Relaxed structures from a DFT study of SiMe3(NMe2) adsorbed on bare Si0.5Ge0.5(100), with buckled dimers (p(2×2))

They can include metastable forms and reference structures, such as a clean host or a free molecule. Learned potentials proposed many of the starting structures, and made any amorphous part.

A slab (C5Ge28H31NSi29), relaxed in r2SCAN+rVV10 with the first 32 atoms held:
94
Lattice="11.0667 0 0 0 11.0667 0 0 0 31" pbc="T T F"
H 3.598 0.842 5.015
H 9.121 0.841 5.006
H 4.704 1.916 5.021
H 10.257 1.954 5.036
H 0.807 3.582 5.037
H 6.372 3.599 5.017
H 1.93 4.685 5.029
H 7.483 4.721 5.046
H 9.133 6.326 5.044
H 3.584 6.371 5
H 4.724 7.489 5.036
H 10.237 7.505 5.044
H 0.831 9.102 5.049
H 6.342 9.119 5.042
H 1.928 10.234 5.017
H 7.467 10.225 5.018
Ge 2.767 0 5.959
Ge 8.3 0 5.959
Si 0 2.767 5.959
Ge 5.533 2.767 5.959
Ge 2.767 5.533 5.959
Si 8.3 5.533 5.959
Si 0 8.3 5.959
Si 5.533 8.3 5.959
Si 1.383 1.383 7.343
Ge 6.917 1.383 7.343
Si 4.15 4.15 7.343
Ge 9.683 4.15 7.343
Si 1.383 6.917 7.343
Si 6.917 6.917 7.343
Ge 4.15 9.683 7.343
Ge 9.683 9.683 7.343
Si 2.712 2.827 8.677
Si 0.042 5.527 8.707
Ge 5.546 5.516 8.725
Ge 2.783 8.244 8.735
Si 8.241 8.322 8.691
Si 5.537 11.057 8.719
Ge 0.004 0.036 8.757
Ge 8.342 2.726 8.78
Ge 4.102 1.405 9.987
Ge 9.624 6.896 9.986
Si 1.419 9.672 10.016
Si 6.944 4.13 10.062
Si 1.365 4.16 10.145
Si 9.727 1.396 10.222
Ge 4.192 6.897 10.239
Ge 6.881 9.678 10.182
Si 2.759 11.036 11.333
Ge 5.512 2.789 11.412
Si 8.252 5.533 11.377
Ge 11.06 8.32 11.352
Ge 8.32 0.022 11.624
Si 0.024 2.793 11.558
Ge 2.755 5.489 11.657
Si 5.549 8.288 11.669
Si 1.489 1.367 12.779
Si 4.039 9.723 12.842
Ge 9.594 4.195 12.892
Si 7.033 6.849 12.894
Si 9.67 9.572 12.904
Ge 6.972 1.548 13.026
Ge 4.177 4.015 13.049
Ge 1.442 7.099 12.997
Si 4.849 0.695 13.593
Si 10.385 6.31 13.629
Si 0.638 10.432 13.569
Si 6.133 4.998 14.124
Ge 3.118 2.176 14.428
Ge 8.725 7.902 14.379
Ge 2.334 8.933 14.473
Ge 7.935 3.269 14.575
H 4.346 7.093 15.005
H 2.699 5.077 15.198
H 5.963 7.767 15.323
C 5.173 7.124 15.713
N 5.707 5.741 15.915
H 5.401 2.629 16.137
H 7.752 6.305 16.112
C 2.782 5.162 16.282
H 2.471 6.171 16.568
H 2.073 4.451 16.713
C 6.974 5.828 16.71
H 4.816 7.537 16.659
Si 4.477 4.813 16.958
H 7.302 4.829 16.99
C 5.089 3.064 17.087
H 4.292 2.431 17.484
H 6.802 6.436 17.599
H 5.936 3.015 17.776
C 4.532 5.549 18.676
H 4.353 6.625 18.702
H 3.719 5.082 19.24
H 5.458 5.335 19.21

A slab (C5Ge28H31NSi29), relaxed in r2SCAN+rVV10 with the first 32 atoms held:
94
Lattice="11.0667 0 0 0 11.0667 0 0 0 31" pbc="T T F"
H 3.598 0.842 5.015
H 9.121 0.841 5.006
H 4.704 1.916 5.021
H 10.257 1.954 5.036
H 0.807 3.582 5.037
H 6.372 3.599 5.017
H 1.93 4.685 5.029
H 7.483 4.721 5.046
H 9.133 6.326 5.044
H 3.584 6.371 5
H 4.724 7.489 5.036
H 10.237 7.505 5.044
H 0.831 9.102 5.049
H 6.342 9.119 5.042
H 1.928 10.234 5.017
H 7.467 10.225 5.018
Ge 2.767 0 5.959
Ge 8.3 0 5.959
Si 0 2.767 5.959
Ge 5.533 2.767 5.959
Ge 2.767 5.533 5.959
Si 8.3 5.533 5.959
Si 0 8.3 5.959
Si 5.533 8.3 5.959
Si 1.383 1.383 7.343
Ge 6.917 1.383 7.343
Si 4.15 4.15 7.343
Ge 9.683 4.15 7.343
Si 1.383 6.917 7.343
Si 6.917 6.917 7.343
Ge 4.15 9.683 7.343
Ge 9.683 9.683 7.343
Si 2.711 2.826 8.674
Si 0.035 5.528 8.708
Ge 5.546 5.516 8.724
Ge 2.781 8.248 8.738
Si 8.241 8.324 8.691
Si 5.539 11.053 8.715
Ge 0.005 0.034 8.76
Ge 8.348 2.724 8.783
Ge 4.097 1.393 9.976
Ge 9.614 6.894 9.99
Si 1.415 9.671 10.029
Si 6.947 4.132 10.059
Si 1.357 4.156 10.139
Si 9.731 1.391 10.23
Ge 4.195 6.902 10.235
Ge 6.889 9.684 10.183
Si 2.755 11.042 11.345
Ge 5.518 2.769 11.384
Si 8.237 5.539 11.386
Ge 11.049 8.318 11.36
Ge 8.331 0.017 11.641
Si 0.03 2.786 11.567
Ge 2.751 5.486 11.632
Si 5.555 8.297 11.665
Si 1.497 1.367 12.811
Si 4.052 9.734 12.842
Ge 9.599 4.204 12.881
Si 7.027 6.868 12.909
Si 9.672 9.559 12.936
Ge 6.978 1.562 13.026
Ge 4.176 4 12.986
Ge 1.45 7.092 12.986
Si 4.857 0.709 13.603
Si 10.401 6.302 13.629
Si 0.655 10.416 13.586
Si 6.063 5.038 14.104
Ge 3.142 2.21 14.445
Ge 8.735 7.87 14.414
Ge 2.363 8.909 14.469
Ge 7.918 3.318 14.563
H 3.399 5.994 14.995
H 5.151 7.704 15.069
N 5.329 5.737 15.844
H 3.6 4.484 15.906
C 3.847 5.545 15.883
C 5.574 7.208 15.944
H 6.641 7.415 15.987
H 5.869 2.639 16.279
H 8.327 5.487 16.434
H 3.441 6.047 16.763
H 5.075 7.601 16.832
C 5.665 3.098 17.247
Si 6.062 4.91 17.335
C 7.856 5.392 17.413
H 4.615 2.915 17.49
H 7.973 6.346 17.933
H 6.277 2.574 17.988
H 8.415 4.633 17.966
C 5.205 5.603 18.844
H 4.15 5.334 18.904
H 5.298 6.685 18.943
H 5.698 5.162 19.717

A slab (C5Ge28H31NSi29), relaxed in r2SCAN+rVV10 with the first 32 atoms held:
94
Lattice="11.0667 0 0 0 11.0667 0 0 0 31" pbc="T T F"
H 3.598 0.842 5.015
H 9.121 0.841 5.006
H 4.704 1.916 5.021
H 10.257 1.954 5.036
H 0.807 3.582 5.037
H 6.372 3.599 5.017
H 1.93 4.685 5.029
H 7.483 4.721 5.046
H 9.133 6.326 5.044
H 3.584 6.371 5
H 4.724 7.489 5.036
H 10.237 7.505 5.044
H 0.831 9.102 5.049
H 6.342 9.119 5.042
H 1.928 10.234 5.017
H 7.467 10.225 5.018
Ge 2.767 0 5.959
Ge 8.3 0 5.959
Si 0 2.767 5.959
Ge 5.533 2.767 5.959
Ge 2.767 5.533 5.959
Si 8.3 5.533 5.959
Si 0 8.3 5.959
Si 5.533 8.3 5.959
Si 1.383 1.383 7.343
Ge 6.917 1.383 7.343
Si 4.15 4.15 7.343
Ge 9.683 4.15 7.343
Si 1.383 6.917 7.343
Si 6.917 6.917 7.343
Ge 4.15 9.683 7.343
Ge 9.683 9.683 7.343
Si 2.7 2.837 8.666
Si 0.04 5.528 8.705
Ge 5.544 5.515 8.727
Ge 2.77 8.255 8.746
Si 8.249 8.317 8.678
Si 5.542 11.058 8.71
Ge 0.011 0.033 8.766
Ge 8.349 2.719 8.793
Ge 4.096 1.415 9.949
Ge 9.654 6.93 9.981
Si 1.344 4.148 10.147
Si 6.973 4.16 10.066
Si 1.414 9.68 10.058
Si 9.739 1.383 10.245
Ge 4.171 6.885 10.237
Ge 6.894 9.668 10.157
Si 2.774 0.01 11.333
Ge 5.532 2.777 11.366
Si 8.303 5.558 11.371
Ge 0.013 8.306 11.406
Si 0.029 2.783 11.6
Si 5.558 8.279 11.624
Ge 8.367 11.01 11.625
Ge 2.705 5.491 11.655
Si 1.499 1.344 12.83
Si 4.053 9.701 12.789
Ge 6.95 1.458 12.939
Ge 9.592 4.236 12.891
Si 7.039 6.883 12.88
Ge 4.074 3.964 13.027
Ge 1.342 7.046 13.025
Si 9.648 9.485 12.992
Si 4.861 0.631 13.611
Si 6.195 4.824 13.614
Si 0.65 10.367 13.555
Si 10.454 6.139 14.137
Ge 7.837 3.226 14.42
Ge 2.389 8.893 14.389
Ge 3.168 2.136 14.509
Ge 8.642 7.846 14.524
H 1.191 4.055 15.023
H 2.827 6.046 15.233
H 10.648 3.369 15.344
C 0.364 4.02 15.731
N 10.885 5.398 15.929
H 8.845 4.819 16.118
H 0.103 8.506 16.142
C 2.737 5.977 16.317
H 3.046 4.972 16.619
H 0.726 3.614 16.678
C 9.616 5.301 16.719
H 3.446 6.693 16.741
Si 1.038 6.335 16.978
H 9.279 6.298 16.998
C 0.424 8.083 17.093
H 1.221 8.724 17.477
H 9.789 4.693 17.609
H 10.649 8.135 17.788
H 1.144 4.533 18.736
C 0.971 5.61 18.701
H 0.043 5.832 19.228
H 1.784 6.077 19.266

A slab (C5Ge28H31NSi29), relaxed in r2SCAN+rVV10 with the first 32 atoms held:
94
Lattice="11.0667 0 0 0 11.0667 0 0 0 31" pbc="T T F"
H 3.598 0.842 5.015
H 9.121 0.841 5.006
H 4.704 1.916 5.021
H 10.257 1.954 5.036
H 0.807 3.582 5.037
H 6.372 3.599 5.017
H 1.93 4.685 5.029
H 7.483 4.721 5.046
H 9.133 6.326 5.044
H 3.584 6.371 5
H 4.724 7.489 5.036
H 10.237 7.505 5.044
H 0.831 9.102 5.049
H 6.342 9.119 5.042
H 1.928 10.234 5.017
H 7.467 10.225 5.018
Ge 2.767 0 5.959
Ge 8.3 0 5.959
Si 0 2.767 5.959
Ge 5.533 2.767 5.959
Ge 2.767 5.533 5.959
Si 8.3 5.533 5.959
Si 0 8.3 5.959
Si 5.533 8.3 5.959
Si 1.383 1.383 7.343
Ge 6.917 1.383 7.343
Si 4.15 4.15 7.343
Ge 9.683 4.15 7.343
Si 1.383 6.917 7.343
Si 6.917 6.917 7.343
Ge 4.15 9.683 7.343
Ge 9.683 9.683 7.343
Si 2.711 2.827 8.675
Si 0.035 5.529 8.711
Ge 5.548 5.516 8.726
Ge 2.785 8.247 8.736
Si 8.241 8.321 8.693
Si 5.539 11.05 8.715
Ge 0.005 0.035 8.758
Ge 8.347 2.728 8.781
Ge 4.095 1.389 9.973
Ge 9.608 6.889 9.997
Si 1.416 9.668 10.021
Si 6.947 4.132 10.063
Si 1.364 4.162 10.142
Si 9.73 1.395 10.223
Ge 4.197 6.903 10.239
Ge 6.884 9.677 10.185
Si 2.752 11.038 11.339
Ge 5.524 2.756 11.379
Si 8.227 5.539 11.406
Ge 11.059 8.31 11.352
Ge 8.326 0.02 11.626
Si 0.027 2.793 11.559
Ge 2.763 5.489 11.642
Si 5.55 8.295 11.68
Si 1.494 1.377 12.793
Si 4.045 9.743 12.846
Ge 9.6 4.198 12.889
Si 7.02 6.871 12.947
Si 9.677 9.568 12.904
Ge 6.983 1.553 13.025
Ge 4.201 3.999 12.983
Ge 1.459 7.096 12.993
Si 4.856 0.715 13.612
Si 10.404 6.306 13.615
Si 0.645 10.435 13.569
Si 6.118 4.988 14.12
Ge 3.126 2.217 14.428
Ge 8.759 7.892 14.395
Ge 2.345 8.937 14.467
Ge 7.94 3.283 14.575
H 3.994 6.758 15.012
H 5.977 8.394 15.211
H 3.349 5.129 15.32
C 3.979 5.927 15.715
N 5.37 5.416 15.916
H 4.831 3.361 16.058
H 8.456 5.686 16.28
C 5.902 8.335 16.297
H 4.895 8.652 16.584
C 5.292 4.13 16.68
H 3.557 6.27 16.662
H 6.618 9.053 16.706
H 6.293 3.808 16.963
Si 6.252 6.649 16.994
C 8.002 6.058 17.198
H 4.672 4.272 17.567
H 8.623 6.883 17.553
H 8.038 5.26 17.945
C 5.465 6.581 18.689
H 4.39 6.77 18.691
H 5.657 5.648 19.219
H 5.925 7.384 19.276

A slab (C5Ge28H31NSi29), relaxed in r2SCAN+rVV10 with the first 32 atoms held:
94
Lattice="11.0667 0 0 0 11.0667 0 0 0 31" pbc="T T F"
H 3.598 0.842 5.015
H 9.121 0.841 5.006
H 4.704 1.916 5.021
H 10.257 1.954 5.036
H 0.807 3.582 5.037
H 6.372 3.599 5.017
H 1.93 4.685 5.029
H 7.483 4.721 5.046
H 9.133 6.326 5.044
H 3.584 6.371 5
H 4.724 7.489 5.036
H 10.237 7.505 5.044
H 0.831 9.102 5.049
H 6.342 9.119 5.042
H 1.928 10.234 5.017
H 7.467 10.225 5.018
Ge 2.767 0 5.959
Ge 8.3 0 5.959
Si 0 2.767 5.959
Ge 5.533 2.767 5.959
Ge 2.767 5.533 5.959
Si 8.3 5.533 5.959
Si 0 8.3 5.959
Si 5.533 8.3 5.959
Si 1.383 1.383 7.343
Ge 6.917 1.383 7.343
Si 4.15 4.15 7.343
Ge 9.683 4.15 7.343
Si 1.383 6.917 7.343
Si 6.917 6.917 7.343
Ge 4.15 9.683 7.343
Ge 9.683 9.683 7.343
Si 2.707 2.831 8.671
Si 0.051 5.515 8.697
Ge 5.54 5.518 8.732
Ge 2.761 8.265 8.746
Si 8.251 8.313 8.676
Si 5.54 11.065 8.718
Ge 0.003 0.041 8.765
Ge 8.345 2.721 8.789
Ge 4.098 1.415 9.98
Ge 9.66 6.912 9.957
Si 1.354 4.139 10.15
Si 6.962 4.147 10.069
Si 1.404 9.692 10.06
Si 9.74 1.398 10.245
Ge 4.155 6.889 10.234
Ge 6.901 9.674 10.158
Si 8.359 5.502 11.341
Ge 5.543 2.776 11.413
Ge 0.021 8.271 11.371
Si 2.769 11.065 11.356
Si 0.028 2.783 11.611
Si 5.541 8.302 11.609
Ge 8.342 11.054 11.63
Ge 2.687 5.512 11.658
Si 6.99 6.8 12.77
Si 4.051 9.714 12.828
Si 1.519 1.368 12.852
Ge 9.675 4.278 12.927
Si 9.752 9.578 12.92
Ge 6.969 1.491 13.032
Ge 4.052 3.995 13.048
Ge 1.24 6.972 13.034
Si 4.84 0.68 13.637
Si 6.21 4.748 13.607
Si 0.776 10.363 13.584
Ge 8.939 7.578 14.043
Ge 2.4 8.778 14.392
Ge 3.139 2.194 14.535
Ge 7.937 3.282 14.484
Si 10.68 5.876 14.485
H 6.922 9.703 14.84
H 6.039 8.173 15.009
H 9.174 11.063 15.252
C 6.716 8.867 15.51
H 7.102 6.245 15.877
N 7.982 8.17 15.859
H 0.2 8.646 16.188
C 8.916 10.986 16.31
H 7.934 0.379 16.447
H 6.217 9.238 16.411
C 7.651 6.9 16.558
H 9.638 0.533 16.857
H 8.566 6.388 16.855
Si 8.982 9.253 16.973
C 10.691 8.563 17.111
H 7.025 7.099 17.43
H 10.698 7.512 17.404
H 0.163 9.13 17.877
C 8.157 9.213 18.648
H 7.09 9.441 18.615
H 8.29 8.259 19.16
H 8.628 9.983 19.266
